Relaxed surfaces of Ti8C3N4 (R-3m)

Miller indices refer to the conventional cell with roughly a = 6.0 Å, c = 14.7 Å. A slab's termination, or an adsorbate's site, needn't be the most stable one. Unless it was free, the lattice is the bulk crystal's, which may come from another functional.

A (01-12) slab (9 C, 12 N and 24 Ti atoms), relaxed in PBEsol with the first 15 atoms held:
45
Lattice="5.9869 0 0 0 6.0013 0 0 0 25.3663" pbc="T T F"
Ti 2.993 0.019 11.643
Ti 2.993 3.032 11.588
Ti 0 0.041 11.722
N 1.497 1.536 11.655
N 4.49 1.536 11.655
Ti 0 3.053 11.667
C 1.497 4.537 11.655
C 4.49 4.537 11.655
N 0 0.043 13.774
N 2.993 0.043 13.774
Ti 1.452 1.494 13.771
Ti 4.535 1.494 13.771
C 0 3.044 13.774
Ti 1.452 4.594 13.778
Ti 4.535 4.594 13.778
C 1.487 1.524 7.356
C 4.5 1.524 7.356
N 1.485 4.53 7.388
N 4.501 4.53 7.388
Ti 0 0.018 7.455
Ti 2.993 0.022 7.499
Ti 0 3.022 7.521
Ti 2.993 3.032 7.513
C 2.993 0.031 9.514
N 0 3.025 9.506
N 2.993 3.03 9.545
Ti 1.538 1.571 9.559
Ti 4.449 1.571 9.559
Ti 1.539 4.484 9.552
Ti 4.448 4.484 9.552
Ti 0 0.053 15.841
Ti 0 3.032 15.847
Ti 2.993 0.07 15.861
C 1.497 1.547 15.898
C 4.489 1.547 15.898
Ti 2.993 3.046 15.899
N 1.499 4.548 15.906
N 4.488 4.548 15.906
Ti 1.555 1.621 17.92
Ti 4.432 1.621 17.92
Ti 1.557 4.483 17.884
Ti 4.43 4.483 17.884
N 2.993 3.055 18.008
C 2.993 0.044 18.113
N 0 3.061 18.096
